Relaxed surfaces of La3O5 (C2/m)

Miller indices refer to the conventional cell with roughly a = 15.2 Å, b = 3.8 Å, c = 9.3 Å, beta = 99.5°. A slab's termination, or an adsorbate's site, needn't be the most stable one. Unless it was free, the lattice is the bulk crystal's, which may come from another functional.

A (401) slab (24 La and 40 O atoms), relaxed in r2SCAN with the first 30 atoms held:
64
Lattice="3.8088 0 0 -1.9044 21.1607 0 0 0 27.2919" pbc="T T F"
O 0 4.498 11.145
O 0 18.609 11.1
O 1.904 8.399 11.329
O 0 1.45 11.748
La 1.904 3.282 11.855
La 0 10.397 11.959
La 1.904 17.448 11.995
La 0 6.661 12.121
La 0 20.771 12.085
La 1.904 13.777 12.225
O 0 15.609 12.333
O 1.904 8.66 12.752
O 0 12.561 12.935
O 1.904 5.627 13.049
O 1.904 19.61 12.98
O 1.904 2.902 14.243
O 0 10.08 14.312
O 1.904 17.129 14.356
O 0 21.03 14.54
O 1.904 14.081 14.959
La 0 15.913 15.067
La 0 1.868 15.171
La 1.904 8.919 15.207
La 0 12.242 15.297
La 1.904 19.292 15.333
La 1.904 5.248 15.437
O 0 7.08 15.544
O 1.904 0.13 15.963
O 0 4.031 16.147
O 1.904 11.081 16.192
O 1.904 6.024 7.951
O 1.904 16.663 7.96
O 0 13.089 8.072
O 1.904 20.171 8.079
La 0 4.917 8.744
La 0 19.052 8.713
La 1.904 11.934 8.773
La 1.904 8.172 8.924
O 0 9.911 8.862
La 0 15.211 8.971
La 0 1.186 9.188
O 1.904 2.944 9.171
O 1.904 17.119 9.37
O 1.904 0.012 9.835
O 0 6.998 9.794
O 1.904 14.179 9.906
O 1.904 11.489 11.076
O 0 18.201 16.215
O 0 15.511 17.386
O 0 1.532 17.498
O 1.904 8.517 17.457
O 0 12.571 17.922
O 1.904 5.585 18.121
La 0 7.343 18.104
La 1.904 14.479 18.321
La 1.904 0.357 18.368
O 1.904 19.779 18.43
La 0 3.612 18.547
La 0 17.756 18.519
La 1.904 10.638 18.579
O 0 9.519 19.213
O 1.904 16.601 19.22
O 1.904 2.505 19.341
O 0 13.027 19.332

A (31-3) slab (30 La and 50 O atoms), relaxed in r2SCAN with the first 32 atoms held:
80
Lattice="9.5249 0 0 1.1634 11.9879 0 0 0 27.0258" pbc="T T F"
La 1.51 2.915 12.015
La 1.921 6.938 12.013
La 2.406 10.986 12.065
O 9.58 1.041 12.233
O 9.996 5.071 12.23
O 3.278 4.621 12.263
O 0.959 9.067 12.331
O 3.217 0.891 12.354
O 6.668 1.118 12.428
O 4.41 9.294 12.405
O 7.155 5.113 12.529
O 4.349 5.564 12.496
O 7.572 9.144 12.526
La 5.706 3.246 12.746
La 6.117 7.27 12.744
La 6.384 11.187 12.694
La 8.483 1.035 14.332
La 8.751 4.952 14.282
La 9.161 8.975 14.28
O 7.296 3.078 14.5
O 0.993 6.658 14.53
O 7.712 7.108 14.497
O 0.932 2.928 14.621
O 8.199 11.104 14.598
O 4.383 3.154 14.695
O 2.125 11.33 14.672
O 4.871 7.15 14.796
O 2.065 7.601 14.763
O 5.287 11.181 14.793
La 2.936 1.236 14.961
La 3.421 5.283 15.013
La 3.832 9.307 15.011
O 2.51 0.908 7.976
O 2.477 4.969 8.086
O 3.42 8.966 8.063
O 9.161 1.12 8.232
La 1.253 2.774 8.197
O 9.997 9.13 8.229
La 1.869 7.33 8.256
La 1.97 11.024 8.289
La 4.044 4.74 9.728
La 3.898 0.745 9.763
O 5.651 2.521 9.797
La 4.876 8.964 9.868
O 2.755 2.862 10.013
O 9.43 3.203 10.14
O 3.358 6.959 10.117
O 3.554 10.967 10.052
O 6.356 3.719 10.213
O 9.937 7.034 10.182
O 6.55 10.789 10.19
La 8.044 1.245 10.336
O 6.787 7.347 10.329
La 8.74 9.176 10.342
O 10.157 11.1 10.283
La 8.352 5.315 10.546
La 6.515 6.906 16.48
O 4.71 1.121 16.743
La 6.127 3.046 16.684
O 8.08 4.875 16.697
La 6.823 10.976 16.689
O 8.317 1.433 16.836
O 4.93 5.187 16.843
O 8.511 8.502 16.813
O 1.985 5.262 16.908
O 5.437 9.019 16.886
O 1.788 1.254 16.973
O 2.588 9.36 17.013
La 0.466 3.257 17.158
O 9.216 9.701 17.229
La 1.299 7.482 17.297
La 1.445 11.476 17.263
La 3.372 1.198 18.737
O 4.87 3.091 18.797
La 3.473 4.892 18.77
La 4.09 9.447 18.828
O 5.707 11.102 18.794
O 2.866 7.252 18.94
O 1.923 3.256 18.962
O 2.832 11.314 19.05

A (20-1) slab (12 La and 20 O atoms), relaxed in r2SCAN with the first 12 atoms held:
32
Lattice="3.8088 0 0 1.9044 10.603 0 0 0 26.794" pbc="T T F"
La 1.904 4.457 11.756
La 3.809 0.854 11.856
La 3.809 7.888 11.869
O 1.904 2.128 12.409
O 1.904 9.186 12.55
O 3.809 5.61 12.565
O 3.809 0.87 14.229
O 3.809 7.896 14.244
O 1.904 4.351 14.385
La 3.809 5.626 14.938
La 1.904 9.194 14.925
La 1.904 2.023 15.038
O 3.809 1.444 7.749
O 1.904 4.966 7.875
O 3.809 8.525 8.11
La 1.904 2.706 8.412
La 1.904 9.803 8.5
La 3.809 6.055 8.707
O 1.904 0.612 9.73
O 3.809 3.776 10.015
O 1.904 6.739 10.409
O 3.809 10.07 10.623
O 1.904 7.013 16.171
O 3.809 10.343 16.385
O 3.809 2.703 16.779
O 1.904 5.868 17.064
La 3.809 0.424 18.087
La 3.809 7.279 18.294
La 1.904 3.774 18.382
O 1.904 8.558 18.684
O 1.904 1.513 18.919
O 3.809 5.036 19.045

A (100) slab (12 La and 20 O atoms), relaxed in r2SCAN with the first 11 atoms held:
32
Lattice="3.8088 0 0 0 9.1138 0 0 0 29.2424" pbc="T T F"
O 0 7.667 12.542
La 1.904 5.761 12.672
O 0 4.466 13.175
O 0 1.496 13.333
La 1.904 0.201 13.837
O 0 7.409 13.966
La 0 3.27 15.277
O 1.904 1.882 15.513
O 1.904 8.189 15.926
O 1.904 4.947 16.023
La 0 6.787 16.355
O 0 0.382 8.09
La 1.904 1.646 8.201
O 0 6.38 8.489
O 0 3.26 8.727
La 1.904 5.185 8.878
La 0 8.148 10.007
O 1.904 1.017 10.43
O 1.904 6.855 10.558
O 1.904 4.074 11.019
La 0 2.719 11.278
La 1.904 0.697 17.655
O 0 8.449 18.071
O 0 2.408 18.319
O 0 5.627 18.378
La 1.904 4.347 18.779
O 1.904 0.133 20.087
La 0 7.266 20.179
O 1.904 6.093 20.404
O 1.904 2.998 20.728
La 0 1.775 20.802
O 1.904 0.099 21.554
